Relaxed structures from a DFT study of atomic B adsorbed on Rh(111) precovered with 23.8 B per nm²

They can include metastable forms and reference structures, such as a clean host or a free molecule. Learned potentials proposed many of the starting structures, and made any amorphous part.

A slab (B24Rh64), relaxed in rev-vdW-DF2 with the first 32 atoms held:
88
Lattice="10.7803 0 0 -5.3901 9.336 0 0 0 22.5" pbc="T T F"
Rh 0 1.556 6
Rh 2.695 1.556 6
Rh 5.39 1.556 6
Rh 8.085 1.556 6
Rh -1.347 3.89 6
Rh 1.347 3.89 6
Rh 4.043 3.89 6
Rh 6.738 3.89 6
Rh -2.695 6.224 6
Rh 0 6.224 6
Rh 2.695 6.224 6
Rh 5.39 6.224 6
Rh -4.043 8.558 6
Rh -1.348 8.558 6
Rh 1.348 8.558 6
Rh 4.043 8.558 6
Rh 1.347 0.778 8.2
Rh 4.043 0.778 8.2
Rh 6.738 0.778 8.2
Rh 9.433 0.778 8.2
Rh 0 3.112 8.2
Rh 2.695 3.112 8.2
Rh 5.39 3.112 8.2
Rh 8.085 3.112 8.2
Rh -1.347 5.446 8.2
Rh 1.347 5.446 8.2
Rh 4.043 5.446 8.2
Rh 6.738 5.446 8.2
Rh -2.695 7.78 8.2
Rh 0 7.78 8.2
Rh 2.695 7.78 8.2
Rh 5.39 7.78 8.2
Rh 5.389 0.018 10.345
Rh 1.343 2.369 10.31
Rh -3.983 6.939 10.342
Rh -1.382 6.976 10.341
Rh 2.757 0.019 10.443
Rh 6.707 2.36 10.438
Rh 9.413 2.365 10.414
Rh 5.355 4.648 10.412
Rh 2.672 4.697 10.386
Rh 8.07 4.691 10.412
Rh 3.968 6.983 10.371
Rh 2.657 9.333 10.422
Rh 0 0.089 10.489
Rh 0.018 4.68 10.487
Rh 1.315 7.036 10.548
Rh 4.039 2.354 10.566
B 5.411 7.689 11.633
B 1.457 1.048 11.954
B 7.898 3.481 12.023
B -0.112 6.16 11.971
B 1.381 8.708 11.992
B 3.953 4.536 12.094
B -0.574 1.419 12.223
Rh 1.906 3.426 12.559
Rh -0.857 8.1 12.631
Rh 5.385 1.274 12.676
Rh 8.079 1.476 12.663
Rh 2.71 6.254 12.723
Rh -3.663 8.358 12.698
B 3.734 2.474 12.764
Rh 5.441 5.945 12.769
Rh -0.838 3.497 12.854
Rh -2.413 5.779 12.934
Rh 4.252 8.725 12.969
Rh 6.754 3.65 13.732
Rh 0.753 1.328 13.934
Rh 0.244 5.856 13.968
Rh 1.534 8.573 14.048
Rh 4.001 4.003 14.188
B 6.86 1.588 14.349
B 0.613 3.746 14.312
B 6.778 5.587 14.318
B -1.405 7.144 14.496
B -3.125 7.101 14.551
B 5.977 7.051 14.593
Rh 3.458 1.302 14.73
B 5.32 2.381 14.671
B 2.107 2.985 14.727
B 3.401 7.694 14.724
B 1.962 4.739 14.801
B 2.315 6.398 14.773
B -4.093 8.656 14.827
B -0.67 8.674 14.769
B 4.955 8.35 14.892
B 5.587 0.721 14.976
B -2.345 8.529 15.003

A slab (B24Rh64), relaxed in rev-vdW-DF2 with the first 32 atoms held:
88
Lattice="10.7803 0 0 -5.3901 9.336 0 0 0 22.5" pbc="T T F"
Rh 0 1.556 6
Rh 2.695 1.556 6
Rh 5.39 1.556 6
Rh 8.085 1.556 6
Rh -1.347 3.89 6
Rh 1.347 3.89 6
Rh 4.043 3.89 6
Rh 6.738 3.89 6
Rh -2.695 6.224 6
Rh 0 6.224 6
Rh 2.695 6.224 6
Rh 5.39 6.224 6
Rh -4.043 8.558 6
Rh -1.348 8.558 6
Rh 1.348 8.558 6
Rh 4.043 8.558 6
Rh 1.347 0.778 8.2
Rh 4.043 0.778 8.2
Rh 6.738 0.778 8.2
Rh 9.433 0.778 8.2
Rh 0 3.112 8.2
Rh 2.695 3.112 8.2
Rh 5.39 3.112 8.2
Rh 8.085 3.112 8.2
Rh -1.347 5.446 8.2
Rh 1.347 5.446 8.2
Rh 4.043 5.446 8.2
Rh 6.738 5.446 8.2
Rh -2.695 7.78 8.2
Rh 0 7.78 8.2
Rh 2.695 7.78 8.2
Rh 5.39 7.78 8.2
Rh 1.363 2.32 10.323
Rh 2.754 0.018 10.359
Rh 9.416 2.337 10.382
Rh 4.026 2.361 10.376
Rh 6.69 2.37 10.421
Rh 0.066 4.65 10.439
Rh 2.685 4.688 10.401
Rh -3.987 6.977 10.399
Rh -1.341 6.998 10.358
Rh 1.337 7.032 10.41
Rh 3.985 6.981 10.404
Rh -0.003 9.32 10.35
Rh 8.053 0.009 10.473
Rh -0.011 0.078 10.485
Rh -2.697 4.686 10.532
Rh 5.383 4.677 10.609
B 5.397 7.72 11.702
B -1.068 5.619 11.924
B 1.349 8.563 11.919
B 7.309 3.582 12.108
B 1.61 1.35 12.177
B 9.878 1.365 12.16
B 3.892 4.772 12.165
B 3.628 2.795 12.435
Rh 5.197 1.426 12.539
Rh 1.583 3.542 12.56
Rh -1.034 8.232 12.611
Rh 7.843 1.546 12.728
Rh -1.27 3.612 12.73
Rh 2.434 6.266 12.671
Rh -3.736 8.672 12.658
Rh 4.102 8.723 13.031
Rh -2.871 6.013 13.12
Rh 5.188 6.149 13.075
Rh 0.254 1.486 13.893
Rh 6.439 3.67 13.95
Rh -0.164 5.818 13.876
Rh 1.452 8.665 13.979
Rh 2.961 1.377 14.095
Rh 3.681 4.032 14.172
B 0.17 3.69 14.275
B 6.405 1.478 14.356
B -1.738 7.085 14.471
B -4.923 8.676 14.451
B 4.89 2.283 14.565
B 3.021 7.37 14.6
B -3.298 7.828 14.576
B -0.326 7.965 14.643
B 4.979 0.472 14.675
B 1.721 3.006 14.703
B 6.437 5.568 14.697
B 1.726 6.364 14.668
B 1.52 4.694 14.768
B -1.828 8.754 14.779
B 4.55 7.652 14.862
B 6.07 7.123 15.203

A slab (B24Rh64), relaxed in rev-vdW-DF2 with the first 32 atoms held:
88
Lattice="10.7803 0 0 -5.3901 9.336 0 0 0 22.5" pbc="T T F"
Rh 0 1.556 6
Rh 2.695 1.556 6
Rh 5.39 1.556 6
Rh 8.085 1.556 6
Rh -1.347 3.89 6
Rh 1.347 3.89 6
Rh 4.043 3.89 6
Rh 6.738 3.89 6
Rh -2.695 6.224 6
Rh 0 6.224 6
Rh 2.695 6.224 6
Rh 5.39 6.224 6
Rh -4.043 8.558 6
Rh -1.348 8.558 6
Rh 1.348 8.558 6
Rh 4.043 8.558 6
Rh 1.347 0.778 8.2
Rh 4.043 0.778 8.2
Rh 6.738 0.778 8.2
Rh 9.433 0.778 8.2
Rh 0 3.112 8.2
Rh 2.695 3.112 8.2
Rh 5.39 3.112 8.2
Rh 8.085 3.112 8.2
Rh -1.347 5.446 8.2
Rh 1.347 5.446 8.2
Rh 4.043 5.446 8.2
Rh 6.738 5.446 8.2
Rh -2.695 7.78 8.2
Rh 0 7.78 8.2
Rh 2.695 7.78 8.2
Rh 5.39 7.78 8.2
Rh -0.007 4.702 10.323
Rh 4.061 2.341 10.389
Rh 6.703 2.326 10.404
Rh -2.688 4.678 10.366
Rh 2.732 4.707 10.409
Rh 5.385 4.665 10.356
Rh -1.324 7.001 10.368
Rh 4.088 7.008 10.364
Rh 6.754 6.952 10.392
Rh 2.683 9.298 10.442
Rh 5.425 0.006 10.462
Rh -1.293 2.337 10.543
Rh 1.404 2.397 10.48
Rh 1.368 7.02 10.486
Rh -5.326 9.318 10.474
Rh -2.602 9.303 10.472
B 8.129 3.195 11.845
B 9.438 0.629 11.884
B 1.572 0.967 11.956
B 4.324 4.932 12.142
B -0.591 5.844 12.054
B 1.302 8.499 12.056
B 2.813 2.521 12.191
B 4.959 7.237 12.202
Rh 1.116 4.159 12.523
Rh -2.659 6.03 12.615
Rh 2.799 6.273 12.585
Rh 6.225 3.883 12.74
Rh -1.02 8.199 12.705
Rh -4.022 8.306 12.665
Rh 7.594 1.195 12.835
Rh 4.804 1.52 12.757
Rh -0.091 1.745 13.316
Rh 4.093 8.611 13.542
Rh -2.046 3.693 13.795
Rh 3.519 3.77 13.841
Rh 2.448 1.138 13.928
Rh 5.194 6.019 13.944
Rh 1.428 8.156 14.122
B 7.142 5.083 14.202
Rh -0.268 5.824 14.152
B 7.068 2.656 14.338
B 5.3 2.815 14.318
B -0.005 3.656 14.347
B 0.489 0.146 14.44
B 1.558 2.926 14.382
B 1.886 6.131 14.396
B 6.217 1.25 14.498
B 5.048 0.127 14.565
B 1.485 4.544 14.728
B -2.1 7.135 14.692
B -3.734 6.723 14.766
B 5.73 7.847 14.819
B -0.567 7.796 14.859
B -3.474 8.463 14.879
B -1.843 8.86 14.919

A slab (B24Rh64), relaxed in rev-vdW-DF2 with the first 32 atoms held:
88
Lattice="10.7803 0 0 -5.3901 9.336 0 0 0 22.5" pbc="T T F"
Rh 0 1.556 6
Rh 2.695 1.556 6
Rh 5.39 1.556 6
Rh 8.085 1.556 6
Rh -1.347 3.89 6
Rh 1.347 3.89 6
Rh 4.043 3.89 6
Rh 6.738 3.89 6
Rh -2.695 6.224 6
Rh 0 6.224 6
Rh 2.695 6.224 6
Rh 5.39 6.224 6
Rh -4.043 8.558 6
Rh -1.348 8.558 6
Rh 1.348 8.558 6
Rh 4.043 8.558 6
Rh 1.347 0.778 8.2
Rh 4.043 0.778 8.2
Rh 6.738 0.778 8.2
Rh 9.433 0.778 8.2
Rh 0 3.112 8.2
Rh 2.695 3.112 8.2
Rh 5.39 3.112 8.2
Rh 8.085 3.112 8.2
Rh -1.347 5.446 8.2
Rh 1.347 5.446 8.2
Rh 4.043 5.446 8.2
Rh 6.738 5.446 8.2
Rh -2.695 7.78 8.2
Rh 0 7.78 8.2
Rh 2.695 7.78 8.2
Rh 5.39 7.78 8.2
Rh 2.686 4.716 10.344
Rh 0.001 9.304 10.336
Rh 2.714 0.003 10.366
Rh -1.353 2.347 10.445
Rh 6.683 2.332 10.392
Rh 1.32 2.35 10.355
Rh -2.695 4.713 10.427
Rh 0.086 4.69 10.398
Rh -3.96 6.982 10.393
Rh -1.322 6.976 10.383
Rh 1.355 7.042 10.447
Rh 4.025 7.009 10.423
Rh 0.001 0.091 10.476
Rh 3.969 2.341 10.517
Rh 2.675 9.335 10.505
Rh 5.374 4.676 10.553
B 5.502 7.771 11.712
B 7.915 3.238 11.831
B 1.282 8.652 11.942
B -0.645 5.888 12.015
B 3.272 0.938 12.135
B -0.435 1.449 12.113
B 3.866 4.911 12.09
B 4.934 3.414 12.189
Rh 1.706 3.649 12.495
Rh 5.4 1.369 12.563
Rh -1.068 3.886 12.677
Rh 2.525 6.376 12.719
Rh -1.13 8.348 12.656
Rh -3.745 8.806 12.823
Rh 8.171 1.475 12.865
Rh -2.667 6.159 12.925
Rh 5.32 6.205 13.063
Rh 4.326 8.773 13.069
Rh 6.618 3.658 13.474
Rh 0.345 1.82 13.968
Rh -0.016 6.062 13.976
Rh 1.335 8.671 13.978
Rh 3.895 4.087 14.064
Rh 3.147 1.45 14.175
B 0.393 3.956 14.23
B 6.693 1.605 14.335
B 6.807 5.405 14.394
B 5.155 2.462 14.532
B 1.966 3.229 14.544
B 3.106 7.71 14.539
B -1.64 7.253 14.642
B 1.767 4.915 14.725
B 1.903 6.568 14.731
B 1.535 0.354 14.758
B 4.685 7.615 14.848
B -0.794 8.655 14.772
B 5.267 0.807 14.883
B -3.236 6.939 14.892
B -4.443 8.205 14.989
B 5.957 6.626 15.158

A slab (B25Rh64), relaxed in rev-vdW-DF2 with the first 32 atoms held:
89
Lattice="10.7803 0 0 -5.3901 9.336 0 0 0 22.5" pbc="T T F"
Rh 0 1.556 6
Rh 2.695 1.556 6
Rh 5.39 1.556 6
Rh 8.085 1.556 6
Rh -1.347 3.89 6
Rh 1.347 3.89 6
Rh 4.043 3.89 6
Rh 6.738 3.89 6
Rh -2.695 6.224 6
Rh 0 6.224 6
Rh 2.695 6.224 6
Rh 5.39 6.224 6
Rh -4.043 8.558 6
Rh -1.348 8.558 6
Rh 1.348 8.558 6
Rh 4.043 8.558 6
Rh 1.347 0.778 8.2
Rh 4.043 0.778 8.2
Rh 6.738 0.778 8.2
Rh 9.433 0.778 8.2
Rh 0 3.112 8.2
Rh 2.695 3.112 8.2
Rh 5.39 3.112 8.2
Rh 8.085 3.112 8.2
Rh -1.347 5.446 8.2
Rh 1.347 5.446 8.2
Rh 4.043 5.446 8.2
Rh 6.738 5.446 8.2
Rh -2.695 7.78 8.2
Rh 0 7.78 8.2
Rh 2.695 7.78 8.2
Rh 5.39 7.78 8.2
Rh 4.062 2.332 10.343
Rh -1.331 2.368 10.333
Rh -1.325 7.012 10.309
Rh 8.073 0.018 10.44
Rh 1.345 2.315 10.398
Rh 6.712 2.374 10.387
Rh -2.685 4.66 10.377
Rh -0.009 4.694 10.44
Rh -4.017 7.025 10.419
Rh 1.335 7.02 10.382
Rh 0.055 9.301 10.357
Rh 2.643 4.639 10.452
Rh 4.03 6.993 10.481
Rh -2.676 9.335 10.511
Rh 10.762 0.007 10.639
Rh 5.44 4.654 10.609
B 9.208 1.062 11.939
B 3.973 5.423 11.931
B -1.494 5.58 11.923
B 2.713 1.985 11.98
B 5.429 6.629 12.016
B 1.437 8.4 11.989
B 1.263 0.812 12.1
B 6.709 3.476 12.199
Rh 4.479 0.86 12.524
Rh 0.948 3.62 12.65
Rh -1.932 7.746 12.639
Rh 7.189 1.256 12.729
Rh -1.903 3.382 12.675
Rh 7.197 5.531 12.818
Rh 2.097 6.162 12.757
Rh 3.516 8.452 13.001
Rh 3.626 3.579 13.108
Rh -4.507 8.257 13.178
Rh -0.342 1.373 13.636
Rh 4.65 5.971 13.912
Rh -0.814 5.653 13.969
Rh 0.778 8.355 13.989
Rh 2.322 1.301 14.055
Rh 6.077 3.285 14.128
B 2.164 4.502 14.136
B -0.592 3.446 14.249
B 5.828 1.146 14.349
B 4.372 2.057 14.387
B -2.572 6.839 14.533
B -1.08 7.748 14.542
B 4.825 8.972 14.565
B 4.365 0.245 14.688
B 0.988 2.761 14.736
B 1.207 5.985 14.733
B 6.58 6.305 14.665
B 2.305 7.201 14.886
B 0.668 4.389 14.97
B -2.474 8.699 14.996
B 3.837 7.639 15.076
B 5.444 7.495 15.372
B -3.756 7.792 15.425

A slab (B25Rh64), relaxed in rev-vdW-DF2 with the first 32 atoms held:
89
Lattice="10.7803 0 0 -5.3901 9.336 0 0 0 22.5" pbc="T T F"
Rh 0 1.556 6
Rh 2.695 1.556 6
Rh 5.39 1.556 6
Rh 8.085 1.556 6
Rh -1.347 3.89 6
Rh 1.347 3.89 6
Rh 4.043 3.89 6
Rh 6.738 3.89 6
Rh -2.695 6.224 6
Rh 0 6.224 6
Rh 2.695 6.224 6
Rh 5.39 6.224 6
Rh -4.043 8.558 6
Rh -1.348 8.558 6
Rh 1.348 8.558 6
Rh 4.043 8.558 6
Rh 1.347 0.778 8.2
Rh 4.043 0.778 8.2
Rh 6.738 0.778 8.2
Rh 9.433 0.778 8.2
Rh 0 3.112 8.2
Rh 2.695 3.112 8.2
Rh 5.39 3.112 8.2
Rh 8.085 3.112 8.2
Rh -1.347 5.446 8.2
Rh 1.347 5.446 8.2
Rh 4.043 5.446 8.2
Rh 6.738 5.446 8.2
Rh -2.695 7.78 8.2
Rh 0 7.78 8.2
Rh 2.695 7.78 8.2
Rh 5.39 7.78 8.2
Rh 2.716 0.05 10.331
Rh -1.341 2.332 10.331
Rh 2.66 4.662 10.339
Rh -0.018 9.332 10.346
Rh 0.029 0.026 10.407
Rh 6.737 2.304 10.38
Rh 5.41 4.62 10.425
Rh 0.037 4.715 10.365
Rh -3.939 6.992 10.414
Rh -1.356 7.011 10.373
Rh 4.056 7 10.443
Rh 8.077 0.011 10.489
Rh 1.347 2.36 10.524
Rh -2.654 4.611 10.462
Rh 1.316 7.029 10.465
Rh 4.031 2.324 10.577
B 3.948 5.016 11.891
B 5.998 8.021 11.934
B -0.578 1.366 12.026
B 6.782 4.658 12.014
B 2.555 1.293 12.103
B -0.185 5.782 12.116
B 2.069 8.235 12.111
B 8.231 3.725 12.531
Rh 5.614 1.338 12.559
Rh -0.49 3.497 12.623
Rh -0.171 7.833 12.619
Rh 8.179 1.706 12.754
Rh 2.661 3.453 12.755
Rh 5.545 6.108 12.809
Rh 2.672 6.325 12.832
Rh -2.897 8.506 12.782
Rh 4.265 8.737 12.814
Rh -2.206 5.779 12.952
B 4.592 2.983 13.228
Rh 0.86 1.235 13.548
Rh 6.502 3.687 13.901
B -4.64 8.384 13.943
Rh 3.477 1.19 14.225
Rh 0.437 5.585 14.185
Rh 1.895 8.718 14.163
B 0.671 3.4 14.28
B 6.827 1.431 14.387
B -2.85 7.186 14.577
B 4.83 7.594 14.635
B -1.52 8.48 14.607
B -1.216 6.789 14.675
B 5.415 0.324 14.757
B 2.072 2.563 14.832
B 0.105 7.846 14.757
B 5.316 2.087 14.85
B 5.501 5.4 14.91
B 3.265 7.189 14.867
B 1.924 4.234 15.047
B 2.564 5.741 15.003
B 6.342 6.88 14.96
Rh 4.086 3.874 15.08

A slab (B25Rh64), relaxed in rev-vdW-DF2 with the first 32 atoms held:
89
Lattice="10.7803 0 0 -5.3901 9.336 0 0 0 22.5" pbc="T T F"
Rh 0 1.556 6
Rh 2.695 1.556 6
Rh 5.39 1.556 6
Rh 8.085 1.556 6
Rh -1.347 3.89 6
Rh 1.347 3.89 6
Rh 4.043 3.89 6
Rh 6.738 3.89 6
Rh -2.695 6.224 6
Rh 0 6.224 6
Rh 2.695 6.224 6
Rh 5.39 6.224 6
Rh -4.043 8.558 6
Rh -1.348 8.558 6
Rh 1.348 8.558 6
Rh 4.043 8.558 6
Rh 1.347 0.778 8.2
Rh 4.043 0.778 8.2
Rh 6.738 0.778 8.2
Rh 9.433 0.778 8.2
Rh 0 3.112 8.2
Rh 2.695 3.112 8.2
Rh 5.39 3.112 8.2
Rh 8.085 3.112 8.2
Rh -1.347 5.446 8.2
Rh 1.347 5.446 8.2
Rh 4.043 5.446 8.2
Rh 6.738 5.446 8.2
Rh -2.695 7.78 8.2
Rh 0 7.78 8.2
Rh 2.695 7.78 8.2
Rh 5.39 7.78 8.2
Rh 4.094 2.343 10.328
Rh 6.733 2.392 10.328
Rh 0.001 4.703 10.324
Rh 8.082 0.043 10.445
Rh 1.375 2.313 10.37
Rh -1.308 2.372 10.361
Rh -3.999 6.966 10.412
Rh -1.327 6.998 10.361
Rh 1.344 7.048 10.409
Rh 3.973 6.961 10.419
Rh -2.599 9.314 10.444
Rh 0.031 0.027 10.506
Rh 5.421 0.021 10.546
Rh -2.678 4.64 10.477
Rh 2.673 4.659 10.494
Rh 5.398 4.666 10.735
B 5.35 7.63 11.766
B 9.547 1.076 11.918
B -1.226 5.488 11.893
B 1.854 1.102 12.016
B 2.717 2.96 11.962
B 6.838 3.646 12.042
B 1.462 8.431 12.028
B 3.817 4.6 12.265
Rh 0.802 3.748 12.524
Rh 3.932 1.345 12.686
Rh 6.914 1.325 12.683
Rh -1.379 8.013 12.695
Rh 8.874 3.231 12.843
Rh 2.139 6.178 12.763
Rh -3.975 8.592 12.824
Rh -3.266 5.765 12.925
Rh 3.568 8.64 12.991
Rh 4.815 6.183 13.151
B 8.674 1.32 13.625
Rh 5.751 3.616 13.793
Rh -0.088 1.342 13.853
Rh -0.7 5.582 13.925
Rh 3.042 3.654 14.008
Rh 1.003 8.46 14.114
B 5.715 1.34 14.296
B -0.324 3.498 14.331
B -2.365 6.993 14.344
B 6.199 5.492 14.573
B 4.251 2.084 14.727
B 1.052 4.516 14.696
B 1.218 6.237 14.677
B 2.615 7.174 14.714
B -0.745 7.583 14.698
B 5.47 8.696 14.657
B 4.495 0.216 14.76
B 1.19 2.805 14.763
B 4.168 7.567 14.82
Rh 2.395 1.018 14.976
B -3.697 8.197 15.004
B 5.779 7.062 15.124
B -2.092 8.429 15.246

A slab (B25Rh64), relaxed in rev-vdW-DF2 with the first 32 atoms held:
89
Lattice="10.7803 0 0 -5.3901 9.336 0 0 0 22.5" pbc="T T F"
Rh 0 1.556 6
Rh 2.695 1.556 6
Rh 5.39 1.556 6
Rh 8.085 1.556 6
Rh -1.347 3.89 6
Rh 1.347 3.89 6
Rh 4.043 3.89 6
Rh 6.738 3.89 6
Rh -2.695 6.224 6
Rh 0 6.224 6
Rh 2.695 6.224 6
Rh 5.39 6.224 6
Rh -4.043 8.558 6
Rh -1.348 8.558 6
Rh 1.348 8.558 6
Rh 4.043 8.558 6
Rh 1.347 0.778 8.2
Rh 4.043 0.778 8.2
Rh 6.738 0.778 8.2
Rh 9.433 0.778 8.2
Rh 0 3.112 8.2
Rh 2.695 3.112 8.2
Rh 5.39 3.112 8.2
Rh 8.085 3.112 8.2
Rh -1.347 5.446 8.2
Rh 1.347 5.446 8.2
Rh 4.043 5.446 8.2
Rh 6.738 5.446 8.2
Rh -2.695 7.78 8.2
Rh 0 7.78 8.2
Rh 2.695 7.78 8.2
Rh 5.39 7.78 8.2
Rh -1.336 2.366 10.307
Rh 1.375 2.352 10.322
Rh -0.005 9.333 10.344
Rh 4.042 2.35 10.371
Rh 6.701 2.373 10.379
Rh -2.687 4.665 10.365
Rh 0.069 4.679 10.412
Rh 2.698 4.684 10.382
Rh -3.985 6.957 10.405
Rh -1.368 6.996 10.381
Rh 3.971 6.975 10.434
Rh 2.752 0.014 10.541
Rh 8.051 0.04 10.497
Rh 0.043 0.062 10.547
Rh 1.311 7.048 10.476
Rh 5.373 4.656 10.77
B 5.415 7.683 11.697
B 1.685 1.128 12.026
B 9.752 1.263 11.989
B 7.322 3.785 12.041
B -0.685 5.805 12.04
B 1.488 8.569 12.04
B 3.765 4.904 12.211
B 3.767 2.966 12.398
Rh 5.25 1.451 12.511
Rh 1.624 3.59 12.538
Rh -1.158 3.667 12.599
Rh 7.861 1.779 12.671
Rh -0.54 7.966 12.683
Rh -2.739 5.872 12.79
Rh 2.382 6.361 12.859
Rh 3.936 8.729 12.935
Rh -3.638 8.443 13.094
Rh 5.207 6.266 13.185
Rh 0.242 1.449 13.644
Rh 2.954 1.415 13.859
Rh 6.406 3.853 13.851
Rh -0.045 5.655 14.048
Rh 1.539 9.085 14.1
B 0.165 3.538 14.215
Rh 3.593 4.142 14.223
B 6.426 1.82 14.341
B -1.785 8.727 14.324
B 5.494 8.889 14.368
B 4.867 2.52 14.534
B 6.806 5.76 14.492
B -2.831 7.084 14.62
B 4.951 0.841 14.714
B 1.678 2.775 14.66
B 6.169 7.347 14.79
B 4.392 7.63 14.771
B -1.156 7.223 14.937
B 2.744 7.393 14.871
B 1.492 4.362 15.012
B 1.902 5.93 15.009
B 0.881 7.314 15.048
B -0.253 8.597 15.163

A slab (B25Rh64), relaxed in rev-vdW-DF2 with the first 32 atoms held:
89
Lattice="10.7803 0 0 -5.3901 9.336 0 0 0 22.5" pbc="T T F"
Rh 0 1.556 6
Rh 2.695 1.556 6
Rh 5.39 1.556 6
Rh 8.085 1.556 6
Rh -1.347 3.89 6
Rh 1.347 3.89 6
Rh 4.043 3.89 6
Rh 6.738 3.89 6
Rh -2.695 6.224 6
Rh 0 6.224 6
Rh 2.695 6.224 6
Rh 5.39 6.224 6
Rh -4.043 8.558 6
Rh -1.348 8.558 6
Rh 1.348 8.558 6
Rh 4.043 8.558 6
Rh 1.347 0.778 8.2
Rh 4.043 0.778 8.2
Rh 6.738 0.778 8.2
Rh 9.433 0.778 8.2
Rh 0 3.112 8.2
Rh 2.695 3.112 8.2
Rh 5.39 3.112 8.2
Rh 8.085 3.112 8.2
Rh -1.347 5.446 8.2
Rh 1.347 5.446 8.2
Rh 4.043 5.446 8.2
Rh 6.738 5.446 8.2
Rh -2.695 7.78 8.2
Rh 0 7.78 8.2
Rh 2.695 7.78 8.2
Rh 5.39 7.78 8.2
Rh 5.378 0.015 10.328
Rh 1.362 2.356 10.304
Rh 2.748 0.037 10.388
Rh 4.041 2.349 10.392
Rh -1.354 2.383 10.355
Rh 6.687 2.369 10.412
Rh 0.056 4.686 10.44
Rh 2.695 4.678 10.427
Rh 8.075 4.673 10.418
Rh -3.981 6.963 10.385
Rh -1.386 6.99 10.352
Rh 1.317 7.044 10.417
Rh 3.984 6.982 10.427
Rh 8.046 0.046 10.488
Rh 0.024 0.081 10.501
Rh 5.382 4.67 10.671
B 5.44 7.718 11.703
B 1.696 1.208 12.048
B 9.777 1.261 12.028
B 7.342 3.717 12.088
B -0.627 5.759 12.119
B 1.831 8.379 12.098
B 3.892 4.869 12.207
B 3.713 2.897 12.424
Rh -0.283 7.853 12.512
Rh 5.183 1.403 12.565
Rh 1.622 3.487 12.559
Rh 7.861 1.734 12.699
Rh -1.148 3.71 12.676
Rh -3.612 8.501 12.691
Rh 2.421 6.32 12.811
Rh -2.711 5.9 12.918
Rh 3.973 8.703 12.947
Rh 5.26 6.236 13.132
Rh 0.227 1.421 13.707
Rh 6.437 3.836 13.909
Rh 2.921 1.263 14.036
B -1.823 7.368 14.061
Rh 3.605 4.079 14.212
Rh -0.068 5.75 14.243
Rh 1.53 9.068 14.154
B 0.165 3.554 14.265
B 6.377 1.754 14.42
B -5.056 8.799 14.417
B 4.843 2.441 14.561
B 6.761 5.794 14.574
B 4.984 0.665 14.671
B 1.68 2.757 14.671
B -0.288 8.017 14.723
B 2.881 7.395 14.825
B 4.499 7.622 14.765
B -3.331 8.484 14.803
B 2.081 5.834 14.92
B 1.505 4.331 15.039
B -1.734 8.832 15.001
B 1.209 7.252 15.077
B 6.17 7.304 15.086

A slab (B24Rh64), relaxed in rev-vdW-DF2 with the first 32 atoms held:
88
Lattice="10.7803 0 0 -5.3901 9.336 0 0 0 22.5" pbc="T T F"
Rh 0 1.556 6
Rh 2.695 1.556 6
Rh 5.39 1.556 6
Rh 8.085 1.556 6
Rh -1.347 3.89 6
Rh 1.347 3.89 6
Rh 4.043 3.89 6
Rh 6.738 3.89 6
Rh -2.695 6.224 6
Rh 0 6.224 6
Rh 2.695 6.224 6
Rh 5.39 6.224 6
Rh -4.043 8.558 6
Rh -1.348 8.558 6
Rh 1.348 8.558 6
Rh 4.043 8.558 6
Rh 1.347 0.778 8.2
Rh 4.043 0.778 8.2
Rh 6.738 0.778 8.2
Rh 9.433 0.778 8.2
Rh 0 3.112 8.2
Rh 2.695 3.112 8.2
Rh 5.39 3.112 8.2
Rh 8.085 3.112 8.2
Rh -1.347 5.446 8.2
Rh 1.347 5.446 8.2
Rh 4.043 5.446 8.2
Rh 6.738 5.446 8.2
Rh -2.695 7.78 8.2
Rh 0 7.78 8.2
Rh 2.695 7.78 8.2
Rh 5.39 7.78 8.2
Rh 2.724 0.046 10.339
Rh 5.373 -0.001 10.345
Rh -1.339 2.357 10.319
Rh 2.66 4.67 10.331
Rh 0.024 0.049 10.441
Rh 6.731 2.339 10.42
Rh -2.67 4.632 10.447
Rh 5.431 4.616 10.431
Rh 0.037 4.698 10.378
Rh -3.944 6.993 10.4
Rh -1.371 6.998 10.372
Rh 1.317 7.03 10.42
Rh 4.068 6.994 10.448
Rh 8.068 0.028 10.485
Rh 4.025 2.332 10.541
Rh 1.35 2.362 10.484
B 3.938 4.978 11.899
B 5.854 7.94 11.897
B 2.547 1.255 12.085
B 9.975 1.357 12.054
B 6.884 4.309 12.082
B -0.494 5.729 12.088
B 1.948 8.263 12.079
Rh 5.52 1.348 12.562
Rh -0.708 3.522 12.636
Rh -0.201 7.794 12.58
Rh 8.052 1.822 12.714
Rh 2.604 3.436 12.72
Rh 5.545 6.011 12.752
Rh 2.609 6.324 12.776
Rh -2.992 8.429 12.769
Rh 4.161 8.73 12.825
Rh -2.386 5.645 12.993
B 4.517 3.001 13.26
Rh 0.796 1.217 13.393
B -4.777 8.361 13.865
Rh 6.384 3.663 14.002
Rh 0.342 5.548 14.121
Rh 1.814 8.75 14.13
Rh 3.382 1.152 14.201
B 0.574 3.361 14.15
B 6.748 1.468 14.382
B -2.881 7.095 14.572
B 4.784 7.422 14.604
B -1.603 8.44 14.556
B 5.331 0.311 14.735
B -1.252 6.753 14.655
B 0.04 7.846 14.711
B 1.94 2.51 14.765
B 5.318 5.429 14.841
B 3.168 7.151 14.785
B 5.209 2.059 14.882
B 2.447 5.697 14.927
B 6.313 6.846 14.884
B 1.795 4.181 14.988
Rh 3.939 3.851 15.097
